Relaxed surfaces of Co3Ru (P-6m2)

Miller indices refer to the conventional cell with roughly a = 2.6 Å, c = 8.1 Å. A slab's termination, or an adsorbate's site, needn't be the most stable one. Unless it was free, the lattice is the bulk crystal's, which may come from another functional.

A (0001) slab with H added as an adsorbate (24 Co, 1 H and 8 Ru atoms, net moment 0.1 μB), relaxed in RPBE with the first 24 atoms held:
33
Lattice="5.2213 0 0 -2.6106 4.5218 0 0 0 28.6586" pbc="T T F"
Ru 0 0 5.99
Ru 2.611 0 5.99
Ru -1.305 2.261 5.99
Ru 1.305 2.261 5.99
Co 1.305 0.754 8.042
Co 3.916 0.754 8.042
Co 0 3.015 8.042
Co 2.611 3.015 8.042
Co 0 0 10.042
Co 2.611 0 10.042
Co -1.305 2.261 10.042
Co 1.305 2.261 10.042
Co 1.305 0.754 12.034
Co 3.916 0.754 12.034
Co 0 3.015 12.034
Co 2.611 3.015 12.034
Ru 0 0 14.124
Ru 2.611 0 14.124
Ru -1.305 2.261 14.124
Ru 1.305 2.261 14.124
Co 1.305 0.754 16.215
Co 3.916 0.754 16.215
Co 0 3.015 16.215
Co 2.611 3.015 16.215
Co 2.613 0.002 18.233
Co 5.218 0.002 18.233
Co 1.305 2.261 18.245
Co 3.916 2.257 18.233
Co 1.306 0.769 20.183
Co 3.916 0.754 20.155
Co 0.013 3.007 20.183
Co 2.598 3.007 20.183
H -1.306 3.768 21.056

A (0001) slab with H added as an adsorbate (24 Co, 1 H and 8 Ru atoms, net moment 0.5 μB), relaxed in RPBE with the first 24 atoms held:
33
Lattice="5.2213 0 0 -2.6106 4.5218 0 0 0 28.6586" pbc="T T F"
Co 1.305 0.754 6.002
Co 3.916 0.754 6.002
Co 0 3.015 6.002
Co 2.611 3.015 6.002
Co 0 0 7.923
Co 2.611 0 7.923
Co -1.305 2.261 7.923
Co 1.305 2.261 7.923
Co 1.305 0.754 9.944
Co 3.916 0.754 9.944
Co 0 3.015 9.944
Co 2.611 3.015 9.944
Ru 0 0 12.034
Ru 2.611 0 12.034
Ru -1.305 2.261 12.034
Ru 1.305 2.261 12.034
Co 1.305 0.754 14.124
Co 3.916 0.754 14.124
Co 0 3.015 14.124
Co 2.611 3.015 14.124
Co 0 0 16.116
Co 2.611 0 16.116
Co -1.305 2.261 16.116
Co 1.305 2.261 16.116
Co 1.298 0.758 18.125
Co 3.924 0.758 18.125
Co 0 3.006 18.125
Co 2.611 3.015 18.085
Ru 2.611 0 20.152
Ru 1.324 2.272 20.193
Ru 3.897 2.272 20.193
Ru 2.611 4.5 20.193
H 0 1.507 21.319

A (0001) slab with H added as an adsorbate (24 Co, 1 H and 8 Ru atoms, net moment 0.1 μB), relaxed in RPBE with the first 24 atoms held:
33
Lattice="5.2213 0 0 -2.6106 4.5218 0 0 0 28.6586" pbc="T T F"
Ru 0 0 5.99
Ru 2.611 0 5.99
Ru -1.305 2.261 5.99
Ru 1.305 2.261 5.99
Co 1.305 0.754 8.042
Co 3.916 0.754 8.042
Co 0 3.015 8.042
Co 2.611 3.015 8.042
Co 0 0 10.042
Co 2.611 0 10.042
Co -1.305 2.261 10.042
Co 1.305 2.261 10.042
Co 1.305 0.754 12.034
Co 3.916 0.754 12.034
Co 0 3.015 12.034
Co 2.611 3.015 12.034
Ru 0 0 14.124
Ru 2.611 0 14.124
Ru -1.305 2.261 14.124
Ru 1.305 2.261 14.124
Co 1.305 0.754 16.215
Co 3.916 0.754 16.215
Co 0 3.015 16.215
Co 2.611 3.015 16.215
Co 0 0 18.224
Co -1.305 2.261 18.231
Co 1.305 2.261 18.231
Co 0 4.521 18.231
Co 1.317 0.76 20.172
Co 3.904 0.76 20.172
Co 0 3.015 20.155
Co 2.611 3.001 20.172
H 0 0 21.068

A (0001) slab with CO added as an adsorbate (1 C, 24 Co, 1 O and 8 Ru atoms, net moment 0.5 μB), relaxed in RPBE with the first 24 atoms held:
34
Lattice="5.2213 0 0 -2.6106 4.5218 0 0 0 28.6586" pbc="T T F"
Co 1.305 0.754 6.002
Co 3.916 0.754 6.002
Co 0 3.015 6.002
Co 2.611 3.015 6.002
Co 0 0 7.923
Co 2.611 0 7.923
Co -1.305 2.261 7.923
Co 1.305 2.261 7.923
Co 1.305 0.754 9.944
Co 3.916 0.754 9.944
Co 0 3.015 9.944
Co 2.611 3.015 9.944
Ru 0 0 12.034
Ru 2.611 0 12.034
Ru -1.305 2.261 12.034
Ru 1.305 2.261 12.034
Co 1.305 0.754 14.124
Co 3.916 0.754 14.124
Co 0 3.015 14.124
Co 2.611 3.015 14.124
Co 0 0 16.116
Co 2.611 0 16.116
Co -1.305 2.261 16.116
Co 1.305 2.261 16.116
Co 1.291 0.745 18.112
Co 3.93 0.745 18.112
Co 0 3.014 18.11
Co 2.611 3.031 18.113
Ru -1.3 2.262 20.137
Ru 1.3 2.262 20.137
Ru 0 4.515 20.137
Ru 2.61 4.52 20.628
C 2.61 4.521 22.491
O 2.609 4.521 23.655

A (0001) slab (24 Co and 8 Ru atoms, net moment 0.4 μB), relaxed in RPBE with the first 24 atoms held:
32
Lattice="5.2213 0 0 -2.6106 4.5218 0 0 0 28.6586" pbc="T T F"
Co 1.305 0.754 6.002
Co 3.916 0.754 6.002
Co 0 3.015 6.002
Co 2.611 3.015 6.002
Co 0 0 7.923
Co 2.611 0 7.923
Co -1.305 2.261 7.923
Co 1.305 2.261 7.923
Co 1.305 0.754 9.944
Co 3.916 0.754 9.944
Co 0 3.015 9.944
Co 2.611 3.015 9.944
Ru 0 0 12.034
Ru 2.611 0 12.034
Ru -1.305 2.261 12.034
Ru 1.305 2.261 12.034
Co 1.305 0.754 14.124
Co 3.916 0.754 14.124
Co 0 3.015 14.124
Co 2.611 3.015 14.124
Co 0 0 16.116
Co 2.611 0 16.116
Co -1.305 2.261 16.116
Co 1.305 2.261 16.116
Co 1.304 0.751 18.12
Co 3.917 0.75 18.12
Co 0 3.012 18.12
Co 2.611 3.013 18.12
Ru 1.305 2.255 20.18
Ru 3.916 2.255 20.18
Ru 0 4.517 20.18
Ru 2.61 4.516 20.181
